Relaxed structures from a DFT study of an O vacancy holding one H in amorphous In-Ga oxide (In:Ga = 3:1)

They can include metastable forms and reference structures, such as a clean host or a free molecule. Learned potentials proposed many of the starting structures, and made any amorphous part.

A periodic cell (Ga18HIn54O107, charge +1), relaxed in r2SCAN:
180
Lattice="13.2593 0 0 0 13.2593 0 0 0 13.2593" pbc="T T T"
O 9.799 12.394 0.02
O 1.511 7.672 0.15
In 4.571 10.286 0.158
O 2.08 2.276 0.326
Ga 5.374 4.549 0.334
In 4.228 1.284 0.384
In 3.404 6.99 0.531
In 8.496 10.617 0.548
O 0.173 13.215 0.545
O 0.204 4.669 0.758
O 5.351 6.302 0.833
O 11.433 6.849 0.841
In 11.587 11.463 0.84
Ga 1.937 4.009 0.914
O 7.22 4.13 0.857
Ga 1.479 11.895 1.085
O 10.123 4.529 1.186
O 8.696 6.781 1.198
O 10.28 9.777 1.238
In 6.782 7.678 1.258
O 3.055 13.048 1.263
O 4.793 3.099 1.381
O 5.841 0.485 1.512
O 11.669 2.064 1.517
O 0.117 10.596 1.505
O 8.657 1.15 1.775
In 6.865 2.279 2.002
Ga 8.407 5.05 2.062
O 4.561 10.566 2.136
In 12.042 5.167 2.299
In 10.358 8.033 2.348
O 7.723 11.385 2.256
In 12.869 0.654 2.482
O 2.581 4.616 2.531
O 3.238 7.431 2.595
In 10.142 2.498 2.828
In 5.794 12.105 2.835
O 11.191 12.523 2.773
Ga 2.787 0.212 3.044
O 6.229 8.457 3.039
O 1.22 12.454 3
O 8.39 3.534 3.175
O 0.253 6.432 3.182
In 8.945 12.767 3.16
Ga 2.048 6.213 3.326
In 4.043 3.325 3.491
O 2.497 1.918 3.558
O 10.731 6.331 3.583
In 4.169 9.026 3.585
In 0.13 10.425 3.606
O 11.62 3.725 3.743
O 7.68 5.934 3.738
O 11.692 9.029 3.77
O 6.045 2.447 3.904
O 4.248 12.982 4.036
O 8.853 8.318 4.22
O 2.011 9.587 4.175
O 5.069 4.943 4.326
O 9.884 1.065 4.397
O 7.026 12.86 4.404
O 12.641 1.099 4.491
Ga 7.02 7.629 4.5
In 6.969 4.152 4.862
In 12.432 7.002 4.865
Ga 11.317 12.956 4.871
In 10.165 9.717 5.022
O 9.599 11.718 4.982
Ga 12.581 2.903 5.056
O 2.44 6.168 5.129
O 4.681 10.372 5.116
In 9.339 6.166 5.221
O 12.553 11.55 5.182
O 1.08 3.301 5.306
O 5.202 7.718 5.286
Ga 4.272 6.138 5.431
In 5.838 1.09 5.509
Ga 2.308 1.973 5.632
O 4.128 2.372 5.692
In 3.466 11.938 5.685
O 2.027 0.204 5.939
O 8.823 4.111 5.934
Ga 1.732 9.116 5.926
O 0.012 8.543 5.977
In 9.488 2.059 6.174
O 12.93 5.406 6.202
In 7.761 11.983 6.186
O 7.564 6.83 6.287
O 10.84 7.02 6.366
O 11.448 2.917 6.523
O 7.685 0.842 6.702
In 1.593 4.83 6.713
O 1.919 10.878 6.733
O 11.319 0.096 6.779
O 6.414 3.322 6.833
O 7.233 10.04 6.811
In 0.386 12.53 6.79
O 5.107 12.772 6.794
In 5.184 9.346 6.856
O 4.036 5.375 7.099
O 3.057 8.496 7.054
O 10.377 9.791 7.079
O 2.375 2.908 7.529
In 11.448 4.965 7.55
In 4.486 3.383 7.613
In 11.909 8.459 7.646
In 10.893 11.703 8.039
Ga 7.158 6.986 8.082
O 8.751 11.994 8.144
In 7.948 3.78 8.207
O 9.535 2.065 8.296
O 12.929 11.296 8.327
In 11.708 1.655 8.392
In 3.466 6.929 8.449
O 5.523 7.892 8.38
O 0.377 0.732 8.495
O 9.581 5.009 8.463
O 1.673 5.829 8.541
In 8.54 9.841 8.495
Ga 4.7 12.401 8.535
O 4.412 10.547 8.569
O 0.412 8.739 8.676
In 2.121 10 8.667
In 8.083 0.677 8.917
O 12.24 3.6 8.982
O 6.856 5.427 9.046
O 11.704 6.73 9.051
In 2.192 1.612 9.224
O 8.498 7.801 9.158
O 3.087 12.95 9.175
O 4.298 2.562 9.552
O 10.426 10.243 9.644
O 6.03 13.215 9.594
In 0.444 7.016 9.737
O 11.256 13.146 9.744
O 7.207 2.514 9.815
O 2.92 8.456 9.973
O 4.138 5.812 10.082
In 9.883 6.191 10.081
O 6.989 10.012 10.063
In 13.215 12.301 10.168
In 4.961 9.051 10.329
O 1.574 10.836 10.513
Ga 5.558 1.649 10.619
Ga 5.892 5.79 10.586
O 1.662 2.991 10.682
In 13.017 3.929 10.798
O 8.41 13.083 10.865
In 2.888 4.546 10.984
In 6.715 11.804 11.086
In 10.154 11.994 11.145
O 1.287 0.273 11.238
O 0.953 5.623 11.234
O 6.215 7.481 11.174
In 7.974 8.522 11.345
In 3.004 12.289 11.265
In 11.223 9.255 11.376
O 13.029 8.223 11.48
O 4.773 11.01 11.453
O 4.218 0.718 11.681
O 8.727 5.359 11.706
O 9.945 7.59 11.71
In 7.755 3.508 11.82
O 5.777 4.382 11.77
O 11.457 5.065 11.941
In 1.783 9.177 11.946
O 9.162 10.173 11.872
O 12.007 11.184 11.909
O 12.584 2.258 11.965
O 6.576 1.749 12.315
O 9.396 2.328 12.28
O 3.91 8.586 12.494
Ga 0.773 1.357 12.634
In 13.143 6.515 12.898
H 7.014 12.077 12.887
In 8.347 0.663 12.955
Ga 10.006 6.045 13.025
O 2.451 10.962 13.036
In 11.092 3.128 13.073
O 3.234 4.91 13.058
O 6.867 9.308 13.245

A periodic cell (Ga18HIn54O107, charge +1), relaxed in HSE06:
180
Lattice="13.2593 0 0 0 13.2593 0 0 0 13.2593" pbc="T T T"
O 9.794 12.387 0.013
O 1.511 7.665 0.109
In 4.478 10.329 0.162
O 2.092 2.298 0.315
Ga 5.409 4.565 0.336
In 4.214 1.298 0.386
In 3.401 7.008 0.542
In 8.5 10.607 0.545
O 0.174 13.238 0.548
O 0.225 4.699 0.789
O 5.349 6.316 0.827
O 11.433 6.858 0.838
In 11.559 11.428 0.839
Ga 1.948 4.025 0.921
O 7.228 4.126 0.872
Ga 1.457 11.92 1.086
O 10.138 4.535 1.193
O 8.698 6.767 1.208
In 6.793 7.668 1.274
O 10.258 9.776 1.279
O 3.054 13.055 1.262
O 4.797 3.116 1.362
O 5.814 0.517 1.522
O 11.64 2.054 1.525
O 0.097 10.626 1.522
O 8.647 1.146 1.774
In 6.872 2.281 2.001
Ga 8.427 5.043 2.063
O 4.603 10.55 2.13
O 7.717 11.425 2.218
In 12.044 5.17 2.303
In 10.367 8.023 2.355
In 12.825 0.629 2.47
O 2.602 4.616 2.536
O 3.22 7.441 2.6
In 10.142 2.492 2.848
In 5.798 12.124 2.807
O 11.165 12.513 2.759
Ga 2.786 0.217 3.043
O 6.223 8.428 3.049
O 1.213 12.482 2.987
O 8.398 3.526 3.17
O 0.258 6.408 3.213
In 8.947 12.765 3.153
Ga 2.054 6.2 3.341
In 4.072 3.335 3.476
O 2.557 1.925 3.578
O 10.74 6.334 3.588
In 4.178 9.018 3.585
In 0.121 10.416 3.606
O 11.631 3.719 3.733
O 7.689 5.921 3.752
O 11.686 9.031 3.779
O 6.056 2.442 3.905
O 4.239 12.945 4.025
O 8.852 8.315 4.227
O 1.986 9.583 4.175
O 9.87 1.058 4.411
O 5.079 4.924 4.354
O 7.02 12.832 4.402
O 12.611 1.095 4.463
Ga 7.02 7.612 4.51
In 6.981 4.14 4.866
In 12.434 6.975 4.879
Ga 11.314 12.948 4.877
Ga 12.58 2.887 5.049
In 10.161 9.706 5.022
O 9.601 11.706 4.971
O 2.455 6.13 5.137
O 4.625 10.342 5.135
In 9.338 6.168 5.217
O 12.57 11.559 5.165
O 1.073 3.277 5.325
O 5.2 7.708 5.295
In 5.829 1.051 5.485
Ga 4.282 6.125 5.453
Ga 2.333 1.973 5.633
O 4.159 2.337 5.724
In 3.454 11.938 5.687
O 2.019 0.204 5.929
O 8.84 4.113 5.912
Ga 1.726 9.123 5.927
O 0.02 8.507 5.984
In 9.471 2.075 6.169
O 12.924 5.392 6.233
In 7.786 11.989 6.18
O 7.573 6.845 6.29
O 10.84 7.003 6.355
O 11.446 2.896 6.516
O 7.664 0.841 6.692
In 1.587 4.822 6.719
O 1.917 10.877 6.743
O 11.36 0.063 6.785
O 6.435 3.379 6.844
O 7.216 10.076 6.836
In 0.387 12.532 6.788
O 5.078 12.765 6.79
In 5.172 9.353 6.862
O 4.049 5.379 7.122
O 3.037 8.498 7.07
O 10.392 9.786 7.073
O 2.393 2.928 7.518
In 4.506 3.382 7.604
In 11.442 4.931 7.56
In 11.902 8.432 7.622
In 10.913 11.686 8.049
Ga 7.142 7.001 8.077
O 8.778 12.004 8.124
In 7.942 3.788 8.222
O 9.538 2.038 8.273
O 12.948 11.318 8.335
In 11.711 1.636 8.375
O 5.511 7.902 8.369
O 0.391 0.746 8.497
O 9.583 4.989 8.465
O 1.658 5.86 8.527
In 3.457 6.932 8.455
In 8.53 9.866 8.503
Ga 4.699 12.405 8.534
O 4.411 10.552 8.576
O 0.38 8.742 8.683
In 2.099 9.983 8.667
In 8.091 0.669 8.913
O 12.215 3.573 8.993
O 11.673 6.726 9.04
O 6.878 5.453 9.064
O 8.482 7.826 9.142
In 2.211 1.636 9.204
O 3.099 12.974 9.185
O 4.333 2.506 9.501
O 10.413 10.251 9.639
O 6.042 13.2 9.594
In 0.401 7.012 9.721
O 7.23 2.51 9.806
O 11.273 13.134 9.751
In 9.823 6.229 10.04
O 2.932 8.468 9.979
O 4.128 5.789 10.07
O 6.996 10.035 10.083
In 13.231 12.324 10.158
In 4.963 9.081 10.314
O 1.583 10.842 10.505
Ga 5.569 1.632 10.61
O 1.672 3.025 10.64
Ga 5.878 5.807 10.582
In 13 3.913 10.794
O 8.423 13.071 10.856
In 2.828 4.613 11.004
O 6.203 7.509 11.135
In 6.709 11.818 11.101
In 10.159 11.984 11.146
O 0.906 5.625 11.211
In 3.004 12.307 11.248
O 1.288 0.275 11.25
In 7.963 8.541 11.367
In 11.217 9.249 11.352
O 13.016 8.219 11.469
O 4.763 11.02 11.468
O 4.236 0.713 11.697
O 8.764 5.337 11.689
O 9.935 7.586 11.685
In 7.768 3.504 11.802
O 5.816 4.412 11.779
In 1.776 9.176 11.927
O 9.191 10.164 11.879
O 11.991 11.163 11.919
O 12.604 2.28 11.997
O 11.489 5.043 11.991
O 6.608 1.744 12.291
O 9.404 2.339 12.29
O 3.896 8.608 12.522
Ga 0.784 1.363 12.644
In 8.376 0.672 12.946
In 13.137 6.511 12.897
H 7.001 12.072 12.89
Ga 10.022 6.035 13.011
O 2.412 10.975 13.031
In 11.093 3.128 13.089
O 3.21 4.947 13.055
O 6.947 9.253 13.245

A periodic cell (Ga18HIn54O107, net moment 1 μB), relaxed in r2SCAN:
180
Lattice="13.2593 0 0 0 13.2593 0 0 0 13.2593" pbc="T T T"
O 9.822 12.419 0.03
O 1.58 7.691 0.169
O 2.115 2.321 0.278
In 4.646 10.417 0.286
In 4.24 1.343 0.367
Ga 5.409 4.585 0.351
O 0.238 13.237 0.519
In 3.478 7.049 0.567
In 8.39 10.634 0.577
O 0.224 4.679 0.747
O 11.478 6.876 0.823
In 11.564 11.429 0.818
Ga 1.964 4.038 0.908
O 7.26 4.15 0.867
O 5.385 6.307 0.917
Ga 1.53 11.904 1.079
O 10.189 4.501 1.179
O 6.469 11.084 1.185
O 8.801 6.724 1.274
O 10.181 9.828 1.289
O 3.073 13.106 1.28
O 4.795 3.164 1.391
In 6.867 7.604 1.4
O 11.685 2.036 1.472
O 0.131 10.611 1.459
O 5.744 0.601 1.621
O 8.644 1.154 1.719
In 6.877 2.304 1.996
Ga 8.47 5.023 2.077
In 12.053 5.151 2.288
In 10.362 8.03 2.333
O 4.041 10.621 2.265
In 12.888 0.641 2.446
O 2.554 4.586 2.557
O 3.258 7.373 2.638
O 11.241 12.505 2.748
In 10.16 2.465 2.78
In 5.565 12.077 2.752
O 1.235 12.442 2.998
In 8.957 12.719 3.032
Ga 2.779 0.23 3.06
O 6.222 8.549 3.082
O 8.433 3.533 3.196
O 0.247 6.418 3.18
Ga 2.038 6.188 3.338
In 4.051 3.323 3.482
O 2.494 1.931 3.575
O 10.74 6.32 3.58
In 4.08 9.029 3.607
In 0.141 10.429 3.558
O 11.637 3.691 3.712
O 7.643 5.96 3.73
O 11.723 9 3.741
O 6.077 2.46 3.916
O 4.232 13.035 4.11
O 8.865 8.33 4.223
O 1.917 9.48 4.194
O 7.036 12.649 4.184
O 9.868 1.028 4.34
O 5.057 4.936 4.333
O 12.639 1.075 4.463
Ga 6.994 7.677 4.541
Ga 11.306 12.935 4.823
In 6.961 4.171 4.881
In 12.427 6.971 4.867
O 9.607 11.696 4.912
Ga 12.583 2.874 5.037
In 10.226 9.719 5.003
O 2.418 6.151 5.144
In 9.318 6.193 5.19
O 4.586 10.362 5.156
O 12.528 11.509 5.15
O 1.071 3.28 5.322
O 5.159 7.72 5.293
In 5.789 1 5.391
Ga 4.253 6.13 5.432
Ga 2.319 1.972 5.651
O 4.146 2.349 5.699
In 3.426 11.94 5.74
O 1.997 0.204 5.943
O 8.835 4.149 5.931
O 13.23 8.478 6.042
Ga 1.671 9.101 5.955
In 9.451 2.081 6.083
In 7.757 11.94 6.074
O 12.922 5.376 6.197
O 7.551 6.851 6.281
O 10.822 6.966 6.384
O 7.649 0.805 6.533
O 11.427 2.893 6.488
O 11.346 0.063 6.746
In 1.589 4.815 6.714
O 7.216 10.002 6.7
O 1.858 10.87 6.736
O 6.438 3.37 6.846
In 0.338 12.527 6.764
O 5.125 12.739 6.781
In 5.154 9.351 6.862
O 4.028 5.361 7.097
O 2.99 8.501 7.102
O 10.37 9.777 7.072
O 2.39 2.903 7.525
In 11.424 4.941 7.526
In 4.511 3.373 7.61
In 11.87 8.414 7.66
In 10.869 11.703 8.042
O 8.731 11.982 8.046
Ga 7.145 6.995 8.081
O 9.499 2.039 8.194
In 7.961 3.798 8.216
O 5.498 7.877 8.336
O 12.902 11.304 8.325
In 11.687 1.641 8.352
In 3.485 6.925 8.449
In 8.498 9.83 8.409
O 0.38 0.738 8.479
O 9.614 4.973 8.532
O 1.671 5.857 8.509
Ga 4.736 12.396 8.54
O 4.367 10.553 8.557
In 2.095 9.995 8.679
In 8.04 0.676 8.823
O 0.321 8.802 8.77
O 12.243 3.579 8.95
O 6.865 5.443 9.051
O 11.733 6.732 9.077
O 8.529 7.796 9.113
In 2.207 1.61 9.225
O 3.117 12.963 9.154
O 4.311 2.58 9.555
O 6.057 13.225 9.579
In 0.499 7.024 9.738
O 10.366 10.241 9.656
O 11.271 13.147 9.729
O 7.216 2.538 9.802
O 6.926 9.999 9.874
O 2.919 8.46 10.019
O 4.122 5.789 10.065
In 9.922 6.217 10.105
In 13.25 12.355 10.125
In 4.96 9.117 10.345
O 1.592 10.867 10.51
Ga 5.579 1.659 10.62
Ga 5.873 5.848 10.566
O 1.665 3.004 10.656
O 8.486 13.191 10.741
In 13.022 3.945 10.763
In 2.916 4.524 11.021
In 6.884 11.747 11.047
O 6.203 7.544 11.068
In 11.448 9.234 11.136
O 1.33 0.301 11.203
O 0.975 5.612 11.233
In 10.145 12.009 11.154
In 3.068 12.297 11.25
In 8.021 8.551 11.277
O 13.17 8.21 11.494
O 4.877 11.045 11.474
O 4.209 0.762 11.668
O 8.747 5.467 11.741
O 10.032 7.741 11.656
O 8.689 10.543 11.747
In 7.759 3.585 11.81
O 5.804 4.481 11.788
O 12.606 2.273 11.941
O 11.459 5.094 11.907
O 11.979 11.138 11.885
In 1.892 9.207 11.977
O 6.527 1.885 12.318
O 9.375 2.377 12.264
Ga 0.809 1.377 12.605
O 4.009 8.685 12.596
H 6.99 12.547 12.737
In 8.305 0.686 12.862
In 13.215 6.527 12.913
In 11.102 3.124 13.04
Ga 10.05 6.09 13.034
O 2.501 11.03 13.001
O 3.255 4.96 13.072
O 7.328 8.895 13.216

A periodic cell (Ga18HIn54O107, net moment 1 μB), relaxed in HSE06:
180
Lattice="13.2593 0 0 0 13.2593 0 0 0 13.2593" pbc="T T T"
O 9.8 12.41 0.039
O 1.57 7.687 0.132
O 2.129 2.345 0.265
In 4.615 10.426 0.282
In 4.235 1.352 0.367
Ga 5.452 4.594 0.354
O 0.259 0 0.523
In 3.462 7.06 0.584
In 8.366 10.634 0.587
O 0.244 4.713 0.778
O 11.469 6.882 0.814
In 11.513 11.369 0.841
Ga 1.974 4.053 0.91
O 7.268 4.141 0.89
O 5.371 6.311 0.919
O 6.438 11.104 1.133
Ga 1.518 11.919 1.08
O 10.201 4.502 1.183
O 8.796 6.703 1.283
O 10.134 9.807 1.319
O 3.076 13.119 1.281
O 4.797 3.178 1.37
In 6.867 7.585 1.398
O 11.663 2.023 1.482
O 0.108 10.639 1.483
O 5.735 0.626 1.624
O 8.638 1.157 1.723
In 6.888 2.304 2.003
Ga 8.489 5.008 2.083
In 12.054 5.149 2.292
In 10.355 8.012 2.337
O 4.065 10.614 2.27
In 12.851 0.602 2.43
O 2.574 4.587 2.558
O 3.228 7.382 2.646
In 5.572 12.089 2.721
O 11.222 12.488 2.744
In 10.163 2.448 2.801
O 1.236 12.463 2.986
In 8.948 12.705 3.021
Ga 2.779 0.238 3.058
O 6.214 8.512 3.077
O 8.449 3.523 3.2
O 0.247 6.389 3.216
Ga 2.039 6.171 3.357
In 4.079 3.335 3.462
O 2.551 1.941 3.598
O 10.743 6.317 3.582
In 4.078 9.027 3.602
In 0.13 10.413 3.562
O 11.647 3.683 3.704
O 7.649 5.94 3.747
O 11.698 9.006 3.744
O 6.083 2.458 3.917
O 4.228 13.007 4.096
O 8.856 8.318 4.234
O 1.9 9.482 4.199
O 7.018 12.634 4.191
O 9.856 1.016 4.356
O 12.613 1.065 4.433
O 5.063 4.918 4.362
Ga 6.986 7.652 4.538
Ga 11.298 12.921 4.824
In 6.97 4.158 4.886
In 12.423 6.946 4.88
O 9.61 11.685 4.918
Ga 12.583 2.849 5.025
In 10.203 9.705 5.005
O 12.547 11.518 5.132
O 2.432 6.109 5.155
In 9.313 6.194 5.189
O 4.54 10.334 5.17
O 1.061 3.258 5.346
O 5.16 7.709 5.295
In 5.78 0.962 5.363
Ga 4.262 6.119 5.453
Ga 2.343 1.975 5.651
O 4.177 2.313 5.733
In 3.419 11.939 5.736
O 1.994 0.205 5.931
O 8.85 4.144 5.916
O 13.23 8.462 6.025
Ga 1.666 9.107 5.96
In 9.44 2.089 6.08
In 7.781 11.957 6.073
O 12.927 5.386 6.248
O 7.556 6.859 6.283
O 10.82 6.95 6.371
O 7.631 0.809 6.53
O 11.43 2.879 6.479
In 1.587 4.806 6.729
O 7.208 10.044 6.724
O 1.863 10.87 6.743
In 0.343 12.524 6.744
O 11.384 0.036 6.754
O 5.096 12.736 6.777
O 6.456 3.435 6.857
In 5.152 9.359 6.86
O 4.043 5.367 7.121
O 2.976 8.499 7.113
O 10.385 9.772 7.072
O 2.408 2.921 7.516
In 11.42 4.909 7.533
In 4.529 3.371 7.596
In 11.87 8.395 7.631
O 8.766 11.996 8.031
Ga 7.132 7.009 8.073
In 10.892 11.69 8.06
O 9.511 2.017 8.175
In 7.96 3.811 8.224
In 11.694 1.625 8.331
O 5.49 7.889 8.323
O 12.924 11.324 8.317
In 8.499 9.86 8.414
O 0.402 0.757 8.477
O 9.616 4.967 8.527
O 1.671 5.873 8.517
In 3.481 6.932 8.456
Ga 4.735 12.404 8.538
O 4.369 10.56 8.551
O 0.318 8.79 8.737
In 2.086 9.985 8.68
In 8.059 0.673 8.828
O 12.212 3.555 8.966
O 6.894 5.475 9.076
O 11.699 6.744 9.068
O 8.511 7.825 9.097
In 2.244 1.636 9.216
O 3.128 12.979 9.171
O 4.35 2.514 9.496
O 6.076 13.214 9.571
In 0.455 7.022 9.715
O 10.361 10.253 9.666
O 11.305 13.129 9.747
O 7.247 2.54 9.786
O 6.936 10.025 9.876
O 2.938 8.483 10.024
O 4.124 5.782 10.062
In 9.857 6.268 10.056
In 0.042 12.413 10.068
In 4.968 9.154 10.311
O 1.59 10.88 10.499
Ga 5.588 1.639 10.608
O 1.679 3.051 10.61
Ga 5.871 5.875 10.572
O 8.508 13.182 10.735
In 13.004 3.925 10.763
In 2.843 4.616 11.033
O 6.194 7.582 11.047
In 11.432 9.224 11.141
In 6.886 11.762 11.057
O 1.345 0.316 11.209
O 0.919 5.619 11.211
In 10.155 12.001 11.173
In 3.071 12.304 11.249
In 8.007 8.582 11.288
O 13.16 8.208 11.468
O 4.87 11.042 11.468
O 10.009 7.744 11.623
O 4.23 0.75 11.683
O 8.788 5.439 11.718
In 7.775 3.574 11.775
O 5.855 4.521 11.801
O 8.665 10.556 11.762
O 12.629 2.288 11.971
O 11.49 5.059 11.962
In 1.896 9.209 11.966
O 11.917 11.079 11.955
O 6.548 1.892 12.282
O 9.376 2.375 12.278
Ga 0.825 1.38 12.617
O 3.988 8.69 12.631
H 6.969 12.578 12.726
In 8.313 0.686 12.863
In 13.202 6.528 12.909
Ga 10.065 6.053 13.025
O 2.483 11.038 12.999
In 11.1 3.106 13.054
O 3.223 4.999 13.063
O 7.36 8.871 13.239

A periodic cell (Ga18HIn54O107, charge -1), relaxed in r2SCAN:
180
Lattice="13.2593 0 0 0 13.2593 0 0 0 13.2593" pbc="T T T"
O 1.562 7.694 0.139
O 9.914 12.471 0.081
In 4.47 10.52 0.22
O 2.093 2.31 0.297
In 4.331 1.291 0.356
Ga 5.381 4.577 0.369
In 8.577 10.689 0.42
H 5.742 11.687 0.432
O 0.216 13.254 0.546
In 3.459 7.062 0.572
O 0.242 4.719 0.782
O 11.46 6.83 0.841
In 11.642 11.463 0.848
Ga 1.959 4.025 0.928
O 7.224 4.149 0.901
O 5.387 6.332 0.866
Ga 1.512 11.944 1.091
O 10.137 4.508 1.2
O 8.739 6.761 1.233
O 10.321 9.777 1.167
In 6.835 7.711 1.258
O 3.112 13.088 1.264
O 4.796 3.12 1.409
O 11.716 2.103 1.527
O 0.166 10.613 1.498
O 5.915 0.542 1.561
O 8.678 1.169 1.801
In 6.909 2.327 2.056
Ga 8.428 5.058 2.094
O 7.765 11.364 2.183
In 12.048 5.167 2.306
In 10.369 8.034 2.306
O 4.309 10.561 2.311
In 12.905 0.678 2.484
O 2.559 4.579 2.578
O 3.227 7.372 2.643
In 5.781 12.013 2.729
In 10.165 2.496 2.829
O 11.233 12.543 2.784
O 6.21 8.478 3.028
O 1.266 12.464 2.997
Ga 2.849 0.203 3.053
In 8.924 12.773 3.136
O 8.423 3.552 3.216
O 0.235 6.427 3.239
Ga 2.023 6.176 3.364
In 4.054 3.317 3.503
O 2.52 1.901 3.573
O 10.731 6.35 3.596
In 4.105 8.992 3.638
In 0.154 10.421 3.596
O 11.709 9.033 3.712
O 11.621 3.738 3.757
O 7.664 5.937 3.753
O 6.071 2.459 3.944
O 4.304 12.98 4.057
O 8.844 8.317 4.199
O 1.931 9.471 4.223
O 9.886 1.075 4.397
O 5.065 4.93 4.356
O 7.013 12.772 4.357
O 12.654 1.117 4.489
Ga 7.004 7.639 4.483
Ga 11.323 12.963 4.84
In 6.97 4.164 4.912
In 12.403 7.006 4.926
In 10.175 9.75 4.916
O 9.6 11.742 4.925
Ga 12.586 2.92 5.068
O 12.567 11.556 5.149
O 2.431 6.131 5.165
In 9.329 6.191 5.23
O 4.631 10.335 5.169
O 1.092 3.289 5.309
O 5.186 7.702 5.28
In 5.812 0.997 5.438
Ga 4.263 6.123 5.458
Ga 2.318 1.959 5.636
O 4.144 2.34 5.707
In 3.474 11.926 5.712
O 2.031 0.187 5.923
O 8.833 4.131 5.956
Ga 1.642 9.086 5.992
O 13.163 8.559 6.059
In 9.463 2.072 6.159
O 12.924 5.362 6.196
In 7.774 11.939 6.159
O 7.538 6.826 6.287
O 10.816 6.968 6.441
O 11.437 2.909 6.521
O 7.677 0.797 6.665
In 1.584 4.81 6.737
O 1.903 10.863 6.735
O 11.333 0.069 6.757
O 7.224 10.009 6.791
In 0.383 12.518 6.771
O 5.122 12.748 6.807
O 6.435 3.338 6.867
In 5.18 9.319 6.866
O 10.314 9.831 6.934
O 4.058 5.368 7.13
O 3.014 8.456 7.077
O 2.378 2.897 7.525
In 4.499 3.363 7.611
In 11.435 4.979 7.563
In 11.806 8.549 7.797
In 10.89 11.66 8.008
Ga 7.137 6.956 8.087
O 8.778 11.933 8.139
O 9.517 2.039 8.273
In 7.949 3.766 8.254
O 12.919 11.277 8.295
In 11.707 1.643 8.35
O 5.513 7.875 8.383
O 0.381 0.727 8.464
O 9.59 4.962 8.528
In 3.472 6.916 8.487
In 8.563 9.783 8.453
O 4.401 10.53 8.517
O 1.683 5.802 8.565
Ga 4.733 12.374 8.561
O 0.452 8.719 8.674
In 2.163 9.971 8.668
In 8.059 0.639 8.884
O 12.251 3.578 8.971
O 6.829 5.411 9.064
O 11.726 6.676 9.081
O 8.494 7.751 9.142
O 3.094 12.959 9.119
In 2.183 1.611 9.229
O 10.677 9.763 9.362
O 4.281 2.57 9.549
O 6.04 13.211 9.613
In 0.452 7.011 9.743
O 11.269 13.115 9.685
O 7.196 2.508 9.841
O 2.965 8.453 10.031
O 4.126 5.803 10.122
In 9.904 6.176 10.116
O 7.05 10.03 10.059
In 13.232 12.273 10.136
In 5.011 9.101 10.348
O 1.584 10.832 10.482
Ga 5.531 1.627 10.599
Ga 5.887 5.818 10.612
O 1.642 2.995 10.689
In 12.987 3.929 10.805
O 8.457 13.151 10.808
In 2.88 4.538 11.03
O 1.279 0.293 11.193
O 6.232 7.51 11.156
In 6.765 11.799 11.239
In 3.008 12.304 11.203
O 0.94 5.614 11.251
In 8.049 8.536 11.302
In 11.272 9.288 11.322
O 4.734 11.036 11.269
In 10.23 12.22 11.259
O 13.065 8.232 11.496
O 4.15 0.749 11.655
O 8.73 5.332 11.731
O 9.975 7.586 11.73
O 9.348 10.28 11.673
In 7.727 3.487 11.833
O 5.787 4.427 11.809
O 12.064 11.247 11.833
O 11.433 5.013 11.948
In 1.844 9.189 11.933
O 12.555 2.239 11.96
O 6.436 1.801 12.335
O 9.284 2.243 12.384
Ga 0.797 1.385 12.601
O 3.979 8.714 12.623
In 13.182 6.541 12.915
In 8.138 0.558 13.013
Ga 10.015 6.026 13.035
O 2.409 11.034 12.993
In 11.02 3.062 13.063
O 3.253 4.954 13.094
O 7.216 9.177 13.168
